Relaxed point defects in ThSn2O6 (C2/m)

Each is one defect in a periodic cell, named by the atoms that it adds and removes. Nearby atoms may have rearranged, and its site needn't be the most stable one. Unless it was free, the lattice is the bulk crystal's, which may come from another functional.

O in place of one Sn atom (O49Sn15Th8, charge -3, atomic moments summing to 0.9 μB), loosely relaxed in r2SCAN:
72
Lattice="-10.478 0 0.1233 3.586 -7.9141 -6.3265 -3.586 -7.9141 6.3265" pbc="T T T"
Th 3.385 -7.933 -6.273
O -0.251 -7.797 -5.849
O -3.058 -6.035 -4.364
O -3.022 -9.829 -4.342
O -7.963 -7.916 -4.217
O -0.424 -5.912 -3.956
O -0.401 -9.92 -3.895
Sn -4.927 -9.855 -3.665
Sn -4.953 -5.952 -3.678
O -5.349 -7.903 -3.405
O -1.565 -3.953 -2.747
O -1.486 -11.883 -2.554
Sn -1.961 -5.975 -2.556
Sn -1.955 -9.846 -2.527
Sn -7.255 -11.849 -2.362
Sn -7.33 -7.906 -2.357
Sn -7.262 -3.944 -2.369
O -6.66 -9.9 -2.343
O -6.675 -5.904 -2.337
O -1.718 -7.907 -2.085
O -3.905 -10.014 -1.876
O -3.91 -5.788 -1.887
O -9.199 -11.834 -1.783
O -9.217 -3.99 -1.816
O -9.064 -7.912 -1.45
O -1.037 -2.136 -0.785
O -1.165 -10.02 -0.661
O -1.116 -5.759 -0.718
O -1.225 -13.811 -0.637
O -6.288 -7.897 -0.583
O -6.428 -11.858 -0.509
O -6.397 -3.9 -0.531
Th -0.131 -7.907 -0.13
Th -5.193 -9.837 0.048
Th -5.215 -5.937 0.032
Th -5.236 -13.733 0.142
Th -0.033 -11.882 0.052
Th -10.428 -3.964 0.203
Th -5.132 -2.022 0.175
O -2.841 -0.725 0.163
O -4.033 -11.781 0.625
O -4.021 -7.873 0.74
O -4.034 -4.042 0.68
O -9.412 -13.891 0.839
O -9.427 -9.885 0.837
O -9.382 -5.951 0.855
O -9.381 -1.923 0.862
O -1.346 -11.892 1.991
O -6.589 -9.815 1.972
O -1.276 -7.875 2.015
O -6.566 -5.953 2.014
O -1.334 -3.935 2.005
Sn -3.308 -11.929 2.523
O -9.095 -11.873 2.649
Sn -8.532 -9.882 2.611
O -3.801 -9.889 2.558
Sn -3.215 -7.906 2.597
Sn -8.512 -5.942 2.644
Sn -3.29 -3.909 2.566
O -3.791 -5.927 2.652
O -9.074 -3.948 2.672
O -9.003 -7.908 2.817
Sn -5.596 -9.918 3.797
O -5.039 -7.924 3.817
Sn -5.594 -5.928 3.849
O -10.308 -9.894 3.876
Sn -10.796 -7.908 4
O -10.279 -5.909 3.95
O -7.538 -9.978 4.424
O -7.535 -5.891 4.469
O -12.747 -7.914 4.572
O -9.843 -7.919 5.787

O in place of one Sn atom (O49Sn15Th8, charge -5, atomic moments summing to 0.8 μB), loosely relaxed in r2SCAN:
72
Lattice="-10.478 0 0.1233 3.586 -7.9141 -6.3265 -3.586 -7.9141 6.3265" pbc="T T T"
O 0.009 -7.911 -6.279
Th 3.385 -7.916 -6.257
O -1.572 -7.912 -4.705
O -2.991 -10.107 -4.327
O -2.993 -5.724 -4.328
O -7.964 -7.92 -4.214
O -0.247 -9.959 -3.778
O -0.244 -5.871 -3.78
Sn -4.886 -9.89 -3.702
Sn -4.886 -5.941 -3.701
O -5.288 -7.916 -3.534
Sn -1.898 -9.823 -2.551
Sn -1.895 -6.014 -2.556
O -1.442 -11.894 -2.505
O -1.44 -3.938 -2.502
Sn -7.191 -11.89 -2.36
O -6.628 -9.908 -2.385
Sn -7.288 -7.916 -2.373
O -6.629 -5.925 -2.385
Sn -7.191 -3.942 -2.36
O -1.712 -7.918 -1.962
O -3.869 -9.96 -1.884
O -3.868 -5.872 -1.885
O -9.14 -11.927 -1.767
O -9.14 -3.899 -1.767
O -9.008 -7.917 -1.443
O -1.118 -10.027 -0.659
O -1.115 -5.811 -0.664
O -1.211 -13.815 -0.65
O -6.301 -11.929 -0.577
O -6.228 -7.916 -0.629
O -6.299 -3.907 -0.578
O -1.215 -2.018 -0.647
Th -0.073 -7.917 -0.125
Th -0.021 -11.889 0.032
Th -5.177 -9.927 0.012
Th -5.176 -5.904 0.01
Th -0.026 -3.944 0.026
Th -4.967 -14.01 0.261
Th -4.963 -1.816 0.264
O -3.955 -11.787 0.693
O -3.955 -4.04 0.694
O -9.392 -13.889 0.828
O -9.338 -9.933 0.771
O -4.05 -7.914 0.753
O -9.341 -5.896 0.772
O -9.392 -1.941 0.827
O -1.291 -11.907 2.007
O -6.537 -9.876 1.969
O -1.314 -7.915 1.953
O -6.537 -5.959 1.969
O -1.29 -3.931 2.007
O -9.052 -11.883 2.643
Sn -3.242 -11.882 2.585
Sn -8.501 -9.901 2.575
O -3.787 -9.888 2.645
O -9.001 -7.916 2.648
Sn -3.241 -7.915 2.584
Sn -8.5 -5.931 2.574
O -3.787 -5.942 2.644
O -9.051 -3.948 2.644
Sn -3.241 -3.948 2.585
O -10.328 -9.888 3.711
O -10.324 -5.945 3.718
Sn -5.605 -9.911 3.836
O -5.06 -7.917 3.797
Sn -5.604 -5.922 3.835
Sn -10.81 -7.917 3.911
O -7.545 -9.971 4.388
O -7.543 -5.856 4.387
O -12.764 -7.914 4.541
O -9.902 -7.92 5.664

O in place of one Sn atom (O49Sn15Th8, charge +1, atomic moments summing to 0.8 μB), loosely relaxed in r2SCAN:
72
Lattice="-10.478 0 0.1233 3.586 -7.9141 -6.3265 -3.586 -7.9141 6.3265" pbc="T T T"
O 0.259 -7.933 -5.809
O 0.692 -7.955 -4.539
O 2.064 -7.975 -4.477
O -3.044 -6.009 -4.353
O -3.028 -9.832 -4.343
O -0.414 -9.927 -3.924
O -0.429 -5.888 -3.94
O -5.708 -7.92 -3.752
Sn -4.978 -9.872 -3.74
Sn -4.983 -5.963 -3.737
O -1.458 -11.855 -2.591
O -1.469 -3.967 -2.568
O -6.737 -9.879 -2.461
Sn -2.048 -9.857 -2.493
O -6.756 -5.96 -2.489
Sn -2.041 -5.963 -2.511
Sn -7.245 -11.858 -2.39
Sn -7.252 -3.979 -2.397
Sn -7.321 -7.92 -2.289
O -1.563 -7.91 -2.297
O -4.002 -9.885 -1.913
O -4.001 -5.941 -1.918
O -9.191 -11.839 -1.806
O -9.193 -3.997 -1.806
O -9.127 -7.92 -1.63
O -1.137 -13.842 -0.668
O -1.22 -9.976 -0.663
O -1.23 -5.859 -0.662
O -1.138 -1.981 -0.66
O -6.389 -11.844 -0.557
O -6.29 -7.909 -0.559
O -6.389 -4.011 -0.567
Th -0.081 -7.916 -0.128
Th -0.02 -11.844 0.031
Th -0.032 -3.975 0.019
Th -5.302 -2.086 0.043
Th -5.288 -13.754 0.058
Th -5.201 -9.857 0.096
Th -5.175 -5.977 0.093
O -9.344 -13.859 0.738
O -4.075 -11.859 0.717
O -4.007 -7.922 0.715
O -4.08 -3.953 0.732
O -9.326 -1.977 0.731
O -9.39 -9.889 0.814
O -9.402 -5.937 0.821
O -1.335 -11.873 1.973
O -6.553 -9.877 2.019
O -1.246 -7.923 1.985
O -6.55 -5.962 2.011
O -1.324 -3.956 1.977
Sn -3.18 -7.925 2.549
Sn -3.259 -11.861 2.572
Sn -8.502 -9.903 2.604
O -3.806 -9.887 2.592
O -3.801 -5.953 2.581
Sn -8.496 -5.93 2.606
Sn -3.246 -3.985 2.57
O -9.09 -11.885 2.656
O -8.986 -7.915 2.748
O -9.082 -3.948 2.66
O -4.959 -7.915 3.83
Sn -5.584 -5.939 3.847
Sn -5.585 -9.889 3.856
Sn -10.729 -7.916 3.934
O -10.243 -9.915 3.971
O -10.242 -5.92 3.958
O -7.527 -9.921 4.465
O -12.674 -7.911 4.523
O -7.521 -5.9 4.466
O -9.768 -7.917 5.766
Th -3.542 -7.914 6.223

Th in place of one O atom (O47Sn16Th9, charge +2), loosely relaxed in r2SCAN:
72
Lattice="-10.478 0 0.1233 3.586 -7.9141 -6.3265 -3.586 -7.9141 6.3265" pbc="T T T"
O -0.441 -7.908 -5.624
O -2.898 -10.088 -4.272
O 2.386 -7.914 -4.332
O -2.905 -5.754 -4.27
Sn -4.943 -9.808 -3.923
Sn -4.952 -6.024 -3.927
Sn 0.374 -7.912 -3.805
O -0.138 -9.909 -3.734
O -0.14 -5.918 -3.725
O -1.64 -7.916 -2.668
O -1.328 -11.991 -2.517
Sn -1.843 -10.092 -2.534
Sn -1.848 -5.736 -2.533
O -1.33 -3.838 -2.518
Sn -7.277 -11.867 -2.431
Sn -7.278 -3.96 -2.428
Sn -7.318 -7.912 -2.327
O -6.946 -9.912 -2.023
O -6.951 -5.914 -2.012
O -9.205 -12.008 -1.888
O -9.207 -3.81 -1.886
O -9.256 -7.911 -1.817
Th -3.785 -7.913 -1.655
O -3.7 -10.135 -1.527
O -3.713 -5.689 -1.538
O -5.987 -7.914 -0.818
O -1.014 -9.834 -0.735
O -1.029 -5.998 -0.73
O -1.264 -13.865 -0.626
O -1.266 -1.966 -0.627
O -6.508 -12.057 -0.548
O -6.508 -3.767 -0.545
Th 0.02 -11.896 -0.054
Th 0.018 -3.932 -0.055
Th -5.25 -13.92 0.06
Th -5.485 -10.185 0.134
Th -5.488 -5.642 0.134
Th -5.24 -1.909 0.063
Th -10.371 -7.914 0.206
O -9.314 -13.889 0.54
O -3.995 -7.908 0.557
O -9.325 -1.936 0.553
O -4.185 -11.946 0.732
O -9.242 -9.953 0.744
O -9.246 -5.872 0.745
O -4.176 -3.884 0.727
O -1.297 -11.888 1.887
O -1.324 -7.916 1.896
O -1.295 -3.951 1.886
O -6.626 -9.889 2.049
O -6.627 -5.946 2.051
O -3.9 -9.851 2.446
Sn -3.268 -7.914 2.441
Sn -3.211 -11.796 2.472
O -3.899 -5.976 2.45
Sn -3.21 -4.033 2.472
Sn -8.572 -9.938 2.628
O -9.09 -7.914 2.595
Sn -8.572 -5.891 2.63
O -9.122 -11.96 2.663
O -9.12 -3.869 2.666
O -10.312 -9.891 3.801
O -5.027 -7.914 3.791
O -10.311 -5.939 3.808
Sn -5.632 -9.856 3.856
Sn -10.863 -7.916 3.885
Sn -5.632 -5.972 3.858
O -7.573 -9.901 4.436
O -12.811 -7.915 4.412
O -7.573 -5.923 4.438
O -10.027 -7.92 5.733
Th -3.698 -7.914 6.168

Th in place of one O atom (O47Sn16Th9, charge +4), loosely relaxed in r2SCAN:
72
Lattice="-10.478 0 0.1233 3.586 -7.9141 -6.3265 -3.586 -7.9141 6.3265" pbc="T T T"
O -0.555 -7.913 -5.777
O 2.274 -7.921 -4.416
O -3.052 -10.062 -4.321
O -3.052 -5.773 -4.325
Sn 0.253 -7.913 -3.975
O -0.259 -9.92 -3.93
O -0.259 -5.907 -3.934
Sn -4.924 -9.588 -3.709
Sn -4.924 -6.238 -3.706
O -1.641 -7.914 -2.832
Sn -1.926 -9.987 -2.647
Sn -1.926 -5.841 -2.65
O -1.364 -11.884 -2.471
Sn -7.265 -11.828 -2.534
Sn -7.266 -4.001 -2.532
O -1.365 -3.943 -2.481
O -6.656 -9.771 -2.368
Sn -7.434 -7.915 -2.408
O -6.656 -6.059 -2.366
O 1.09 -7.901 -2.124
O -9.189 -11.806 -1.944
O -9.19 -4.017 -1.946
O -3.785 -9.573 -1.691
O -3.787 -6.252 -1.697
O -1.015 -9.673 -0.782
O -1.024 -6.146 -0.782
O -1.17 -13.812 -0.634
O -6.558 -11.91 -0.648
O -6.562 -3.92 -0.645
O -1.167 -2.022 -0.638
O -7.108 -7.919 -0.367
Th -2.454 -7.914 -0.43
Th -5.35 -13.862 0.019
Th -5.35 -1.965 0.02
Th -10.4 -11.949 0.064
Th -5.571 -10.007 0.055
Th -5.575 -5.819 0.057
Th -10.402 -3.884 0.063
Th -9.548 -7.918 0.226
O -4.268 -11.776 0.676
O -4.269 -4.049 0.678
O -9.381 -13.97 0.798
O -9.132 -10.071 0.788
O -4.375 -7.911 0.761
O -9.134 -5.763 0.786
O -9.383 -1.856 0.798
O -1.317 -11.859 1.817
O -1.446 -7.915 1.753
O -1.318 -3.975 1.817
O -6.578 -9.948 2.082
O -6.578 -5.882 2.084
Sn -3.258 -11.826 2.418
Sn -3.258 -4.001 2.42
O -3.851 -9.866 2.592
O -8.999 -7.915 2.594
O -3.852 -5.959 2.594
O -9.042 -12.061 2.745
Sn -8.498 -10.061 2.702
Sn -3.364 -7.913 2.665
Sn -8.498 -5.768 2.701
O -9.044 -3.768 2.739
O -10.3 -9.912 3.744
O -10.3 -5.918 3.746
Sn -10.827 -7.915 3.781
Sn -5.608 -9.918 3.89
O -5.079 -7.914 3.902
Sn -5.609 -5.909 3.892
O -7.54 -9.996 4.501
O -12.725 -7.911 4.463
O -7.541 -5.83 4.501
O -10.026 -7.917 5.635
Th -3.69 -7.916 6.225

Th in place of one O atom (O47Sn16Th9, charge +6), loosely relaxed in r2SCAN:
72
Lattice="-10.478 0 0.1233 3.586 -7.9141 -6.3265 -3.586 -7.9141 6.3265" pbc="T T T"
O -0.53 -7.912 -5.81
O 2.303 -7.919 -4.402
O -2.995 -10.124 -4.341
O -2.997 -5.709 -4.344
O -0.226 -9.921 -3.958
Sn 0.285 -7.913 -4.019
O -0.228 -5.906 -3.962
Sn -4.839 -9.994 -3.637
Sn -4.84 -5.835 -3.637
O -1.621 -7.914 -2.848
Sn -1.857 -9.971 -2.671
Sn -1.858 -5.858 -2.673
Sn -7.32 -11.89 -2.512
O -1.366 -11.882 -2.478
Sn -7.321 -3.939 -2.508
O -1.365 -3.947 -2.48
O -6.533 -9.716 -2.43
Sn -7.457 -7.915 -2.391
O -6.533 -6.116 -2.428
O 1.066 -7.9 -2.141
O -9.229 -11.795 -1.942
O -9.23 -4.03 -1.941
O -3.818 -9.569 -1.836
O -3.818 -6.26 -1.836
O -1.057 -9.685 -0.769
O -1.061 -6.14 -0.771
O -6.583 -11.885 -0.66
O -6.589 -3.946 -0.654
O -1.099 -13.791 -0.635
O -1.095 -2.043 -0.634
O -7.137 -7.922 -0.376
Th -2.486 -7.911 -0.444
Th -5.332 -13.87 -0.011
Th -5.333 -1.957 -0.009
Th -10.435 -11.902 0.063
Th -5.613 -10.002 0.091
Th -5.611 -5.824 0.093
Th -10.434 -3.933 0.064
Th -9.605 -7.918 0.201
O -4.268 -11.757 0.646
O -4.268 -4.066 0.645
O -4.394 -7.914 0.721
O -9.141 -10.043 0.787
O -9.143 -5.792 0.783
O -9.348 -14.054 0.979
O -9.341 -1.759 0.979
O -1.48 -7.916 1.734
O -1.32 -11.832 1.834
O -1.322 -4.001 1.832
O -6.586 -9.924 2.1
O -6.588 -5.91 2.098
Sn -3.274 -11.812 2.395
Sn -3.275 -4.015 2.395
O -3.876 -9.86 2.571
O -9.037 -7.915 2.597
O -3.88 -5.967 2.564
Sn -8.501 -9.942 2.714
Sn -3.384 -7.913 2.659
Sn -8.503 -5.888 2.709
O -9.104 -3.937 2.739
O -9.1 -11.892 2.754
O -10.312 -9.876 3.789
Sn -10.878 -7.914 3.821
O -10.311 -5.953 3.788
Sn -5.593 -9.916 3.908
O -5.081 -7.914 3.92
Sn -5.594 -5.912 3.907
O -7.524 -9.976 4.503
O -12.762 -7.907 4.47
O -7.527 -5.846 4.5
O -10.029 -7.916 5.658
Th -3.661 -7.914 6.257

Th in place of one O atom (O47Sn16Th9, charge +3, atomic moments summing to 0.9 μB), loosely relaxed in r2SCAN:
72
Lattice="-10.478 0 0.1233 3.586 -7.9141 -6.3265 -3.586 -7.9141 6.3265" pbc="T T T"
O -0.524 -7.911 -5.771
O 2.307 -7.919 -4.436
O -3.013 -10.146 -4.313
O -3.03 -5.706 -4.317
Sn 0.278 -7.911 -3.966
O -0.249 -9.913 -3.905
O -0.257 -5.912 -3.911
Sn -4.95 -9.671 -3.834
Sn -4.964 -6.17 -3.825
O -1.645 -7.913 -2.844
Sn -1.934 -9.971 -2.62
Sn -1.943 -5.855 -2.627
Sn -7.286 -11.843 -2.514
Sn -7.291 -3.981 -2.509
O -1.378 -3.953 -2.451
O -1.372 -11.873 -2.435
Sn -7.354 -7.911 -2.44
O -6.751 -9.825 -2.281
O -6.764 -5.995 -2.259
O 1.155 -7.896 -2.15
O -9.207 -11.838 -1.933
O -9.213 -3.98 -1.933
O -3.683 -9.605 -1.511
O -3.698 -6.222 -1.528
O -0.931 -9.635 -0.793
O -0.949 -6.176 -0.795
O -1.231 -13.822 -0.619
O -6.53 -11.95 -0.649
O -6.536 -3.871 -0.641
O -1.23 -2.013 -0.623
O -7.053 -7.923 -0.376
Th -2.435 -7.91 -0.381
Th 0.029 -11.924 -0.079
Th 0.027 -3.911 -0.08
Th -5.335 -13.859 0.034
Th -5.557 -10.004 0.021
Th -5.562 -5.817 0.023
Th -5.327 -1.967 0.038
Th -9.496 -7.923 0.178
O -9.362 -13.9 0.631
O -9.364 -1.926 0.633
O -4.269 -11.79 0.691
O -4.263 -4.037 0.691
O -9.105 -10.077 0.759
O -4.379 -7.908 0.796
O -9.112 -5.765 0.757
O -1.338 -11.855 1.829
O -1.454 -7.912 1.787
O -1.337 -3.98 1.828
O -6.576 -9.956 2.073
O -6.577 -5.872 2.075
Sn -3.274 -11.831 2.433
Sn -3.271 -3.995 2.437
O -3.856 -9.872 2.619
O -9 -7.917 2.577
O -3.858 -5.951 2.624
O -9.091 -12.036 2.72
Sn -8.507 -10.053 2.679
Sn -3.383 -7.912 2.673
Sn -8.509 -5.785 2.677
O -9.091 -3.801 2.707
O -10.315 -9.9 3.72
O -10.313 -5.931 3.728
Sn -10.833 -7.915 3.788
Sn -5.625 -9.924 3.885
O -5.094 -7.913 3.907
Sn -5.627 -5.902 3.889
O -7.562 -10 4.483
O -12.735 -7.912 4.466
O -7.564 -5.828 4.484
O -10.021 -7.919 5.643
Th -3.697 -7.915 6.2

Th in place of one O atom (O47Sn16Th9, charge +5, atomic moments summing to 0.6 μB), relaxed in r2SCAN:
72
Lattice="-10.478 0 0.1233 3.586 -7.9141 -6.3265 -3.586 -7.9141 6.3265" pbc="T T T"
O -0.541 -7.912 -5.789
O 2.294 -7.92 -4.417
O -3.024 -10.091 -4.333
O -3.025 -5.742 -4.336
Sn 0.274 -7.913 -3.995
O -0.241 -9.92 -3.941
O -0.241 -5.906 -3.944
Sn -4.889 -9.813 -3.664
Sn -4.89 -6.015 -3.663
O -1.627 -7.914 -2.836
Sn -1.892 -9.979 -2.66
Sn -1.892 -5.848 -2.663
Sn -7.292 -11.861 -2.517
O -1.366 -11.883 -2.474
Sn -7.293 -3.968 -2.515
O -1.366 -3.944 -2.481
O -6.613 -9.768 -2.396
Sn -7.426 -7.915 -2.412
O -6.614 -6.062 -2.393
O 1.096 -7.902 -2.138
O -9.21 -11.809 -1.94
O -9.211 -4.014 -1.94
O -3.809 -9.581 -1.768
O -3.809 -6.246 -1.77
O -1.039 -9.676 -0.775
O -1.044 -6.146 -0.777
O -1.137 -13.804 -0.636
O -6.572 -11.903 -0.645
O -6.576 -3.927 -0.642
O -1.134 -2.029 -0.637
O -7.111 -7.92 -0.38
Th -2.474 -7.912 -0.438
Th -5.339 -13.869 0.005
Th -5.339 -1.958 0.006
Th -10.422 -11.925 0.063
Th -5.59 -10.007 0.078
Th -5.591 -5.819 0.079
Th -10.422 -3.908 0.063
Th -9.566 -7.918 0.204
O -4.264 -11.769 0.661
O -4.385 -7.912 0.739
O -4.265 -4.055 0.662
O -9.138 -10.057 0.787
O -9.14 -5.777 0.785
O -9.377 -13.989 0.881
O -9.376 -1.834 0.881
O -1.465 -7.915 1.741
O -1.316 -11.844 1.829
O -1.317 -3.989 1.828
O -6.583 -9.932 2.091
O -6.584 -5.899 2.091
Sn -3.264 -11.819 2.409
Sn -3.264 -4.008 2.41
O -3.867 -9.863 2.575
O -9.015 -7.915 2.592
O -3.868 -5.963 2.575
Sn -8.5 -9.996 2.707
Sn -3.375 -7.913 2.66
Sn -8.502 -5.834 2.705
O -9.058 -11.975 2.761
O -9.061 -3.855 2.753
O -10.306 -9.894 3.763
Sn -10.852 -7.915 3.796
O -10.306 -5.936 3.764
Sn -5.602 -9.917 3.898
O -5.078 -7.914 3.911
Sn -5.602 -5.911 3.899
O -7.533 -9.978 4.502
O -12.742 -7.911 4.464
O -7.534 -5.847 4.501
O -10.026 -7.917 5.641
Th -3.672 -7.915 6.239

Sn in place of one O atom (O47Sn17Th8, charge +2), loosely relaxed in r2SCAN:
72
Lattice="-10.478 0 0.1233 3.586 -7.9141 -6.3265 -3.586 -7.9141 6.3265" pbc="T T T"
O -0.469 -7.909 -5.762
O -3.017 -10.015 -4.304
O 2.3 -7.912 -4.332
O -3.02 -5.809 -4.303
O -0.219 -9.921 -3.923
Sn 0.29 -7.91 -3.916
O -0.218 -5.902 -3.917
Sn -4.92 -9.597 -3.722
Sn -4.924 -6.271 -3.741
O -1.558 -7.911 -2.853
O -1.398 -11.902 -2.593
Sn -1.894 -9.957 -2.597
Sn -1.899 -5.862 -2.6
O -1.395 -3.921 -2.598
Sn -7.231 -11.837 -2.527
Sn -7.233 -3.993 -2.527
O -6.656 -9.79 -2.411
O -6.669 -6.031 -2.387
Sn -7.441 -7.913 -2.299
O 1.104 -7.912 -2
O -9.163 -11.843 -1.945
O -9.168 -3.962 -1.945
O -3.814 -9.563 -1.73
O -3.796 -6.255 -1.701
O -0.936 -9.918 -0.823
O -0.948 -5.914 -0.817
O -1.185 -2.042 -0.656
O -1.197 -13.795 -0.649
O -6.535 -11.894 -0.628
Sn -2.852 -7.901 -0.604
O -6.544 -3.92 -0.623
O -6.689 -7.925 -0.45
Th -5.289 -13.853 0.041
Th -5.284 -1.972 0.045
Th -10.383 -11.918 0.057
Th -5.532 -9.987 0.066
Th -5.547 -5.835 0.054
Th -10.381 -3.918 0.061
Th -10.285 -7.919 0.243
O -4.209 -11.8 0.65
O -4.214 -4.032 0.657
O -9.385 -13.993 0.773
O -9.238 -9.964 0.784
O -4.375 -7.894 0.808
O -9.233 -5.869 0.782
O -9.393 -1.825 0.803
O -1.297 -11.854 1.83
O -1.296 -3.982 1.831
O -1.358 -7.907 1.946
O -6.594 -9.915 2.054
O -6.589 -5.921 2.055
Sn -3.24 -11.817 2.419
Sn -3.241 -4.008 2.423
O -3.84 -9.857 2.55
O -9.065 -7.918 2.608
Sn -3.291 -7.913 2.621
O -3.822 -5.966 2.593
O -9.025 -12.031 2.705
Sn -8.525 -9.983 2.655
Sn -8.521 -5.862 2.655
O -9.018 -3.811 2.704
O -10.275 -9.912 3.823
O -10.273 -5.919 3.83
Sn -5.606 -9.907 3.857
Sn -10.831 -7.917 3.899
O -5.054 -7.916 3.878
Sn -5.604 -5.919 3.859
O -7.543 -9.951 4.468
O -12.763 -7.93 4.528
O -7.543 -5.883 4.468
O -10.004 -7.918 5.729
Th -3.75 -7.912 6.234

Sn in place of one O atom (O47Sn17Th8, charge +4), relaxed in r2SCAN:
72
Lattice="-10.478 0 0.1233 3.586 -7.9141 -6.3265 -3.586 -7.9141 6.3265" pbc="T T T"
Th -6.574 -7.914 -6.046
O 2.266 -7.914 -4.384
O -2.989 -9.919 -4.272
O -2.99 -5.914 -4.271
O -0.297 -9.804 -3.939
O -0.296 -6.027 -3.941
Sn -4.918 -9.935 -3.668
O -5.455 -7.915 -3.743
Sn 0.382 -7.915 -3.652
Sn -4.919 -5.896 -3.665
O -1.369 -11.822 -2.473
O -6.674 -9.874 -2.473
O -1.417 -7.916 -2.527
O -6.676 -5.958 -2.471
O -1.368 -4.011 -2.473
Sn -7.277 -11.841 -2.44
Sn -2.018 -9.863 -2.443
Sn -7.223 -7.916 -2.402
Sn -2.018 -5.968 -2.442
Sn -7.277 -3.99 -2.438
O -9.212 -11.779 -1.881
O -9.212 -4.051 -1.88
O -3.944 -9.868 -1.846
O -9.144 -7.918 -1.756
O -3.944 -5.967 -1.843
O -1.291 -14.149 -0.654
O -1.293 -1.685 -0.654
O -6.532 -11.786 -0.559
O -1.14 -9.868 -0.644
O -6.421 -7.918 -0.56
O -1.137 -5.966 -0.644
O -6.535 -4.046 -0.557
Th 0 -11.814 -0.025
Th 0.005 -4.02 -0.022
Th -5.498 -13.644 0.057
Th -5.274 -9.841 0.074
Th -5.276 -5.99 0.074
Th -5.499 -2.186 0.056
Th -10.48 -7.917 0.198
O -4.173 -11.852 0.7
O -4.174 -3.977 0.7
O -9.266 -13.74 0.778
O -9.378 -9.929 0.844
O -4.122 -7.914 0.766
O -9.375 -5.905 0.841
O -9.263 -2.083 0.776
O -1.307 -11.889 1.902
O -1.308 -3.947 1.901
O -6.596 -10.057 2.029
O -1.293 -7.916 2.014
O -6.598 -5.776 2.03
Sn -3.246 -11.926 2.476
Sn -3.247 -3.905 2.475
O -3.79 -9.899 2.613
Sn -3.231 -7.915 2.555
O -3.792 -5.931 2.612
Sn -8.506 -9.886 2.654
O -9.073 -7.916 2.682
Sn -8.507 -5.946 2.654
O -9.036 -11.844 2.804
O -9.044 -3.987 2.785
O -5.34 -7.915 3.711
Sn -5.529 -9.988 3.756
Sn -5.53 -5.844 3.756
O -10.258 -9.906 3.998
Sn -10.8 -7.916 3.971
O -10.256 -5.925 3.998
O -7.461 -9.686 4.537
O -12.768 -7.911 4.536
O -7.461 -6.139 4.538
Sn -6.48 -7.918 5.7
O -9.874 -7.917 5.823

Sn in place of one O atom (O47Sn17Th8, charge +6), loosely relaxed in r2SCAN:
72
Lattice="-10.478 0 0.1233 3.586 -7.9141 -6.3265 -3.586 -7.9141 6.3265" pbc="T T T"
O 1.781 -7.565 -4.992
O -2.988 -9.845 -4.296
O -0.281 -6.129 -4.193
O -3.003 -5.975 -4.184
O -0.329 -9.83 -4.04
O -5.607 -7.953 -3.792
Sn -4.916 -9.935 -3.733
Sn 0.31 -8 -3.652
Sn -4.987 -5.978 -3.736
O -1.481 -11.87 -2.704
O -6.775 -9.886 -2.68
O -6.823 -6.015 -2.671
Sn -7.275 -11.838 -2.5
Sn -2.052 -9.938 -2.46
O -1.412 -7.916 -2.455
Sn -7.281 -4.062 -2.459
O -1.476 -4.045 -2.506
Sn -7.131 -7.956 -2.296
Sn -2.193 -5.98 -2.322
O -9.209 -11.758 -1.938
O -3.996 -9.895 -1.866
O -9.072 -7.979 -1.892
O -9.195 -4.016 -1.896
O -4.137 -6.025 -1.846
O -3.588 -14.023 -1.111
O -0.937 -13.68 -0.663
O -1.038 -9.988 -0.72
O -6.566 -11.728 -0.582
O -1.24 -5.969 -0.598
O -6.502 -4.155 -0.597
O -1.053 -2.029 -0.644
O -6.357 -7.975 -0.494
Th -5.776 -13.735 0.036
Th -0.093 -7.94 -0.007
Th -0.015 -4.012 -0.01
Th -5.454 -2.239 0.014
Th -10.102 -11.748 0.124
Th -10.285 -0.129 0.11
Th -5.172 -9.863 0.164
Th -5.252 -6.02 0.207
O -9.035 -13.861 0.634
Sn -2.501 -13.652 0.591
O -4.146 -4.029 0.637
O -4.016 -11.996 0.7
O -4.014 -7.941 0.732
O -9.37 -6.026 0.715
O -9.22 -2.076 0.716
O -9.262 -9.765 0.85
O -1.508 -12.214 1.764
O -1.343 -4.041 1.886
O -1.253 -7.961 1.992
O -6.527 -9.926 2.1
O -6.674 -6.016 2.226
Sn -3.291 -3.954 2.444
Sn -8.617 -5.984 2.53
O -3.847 -5.952 2.548
O -9.151 -11.887 2.58
Sn -3.4 -11.802 2.639
O -3.871 -9.87 2.58
Sn -3.201 -7.904 2.573
Sn -8.457 -9.9 2.69
O -9.058 -4.014 2.691
O -8.991 -7.927 2.869
O -10.284 -9.995 3.927
Sn -5.609 -9.858 3.945
O -4.926 -7.898 3.94
Sn -5.531 -5.944 3.871
Sn -10.767 -7.989 3.954
O -10.22 -5.931 3.99
O -7.541 -9.944 4.549
O -12.691 -7.917 4.517
O -9.888 -7.972 5.812
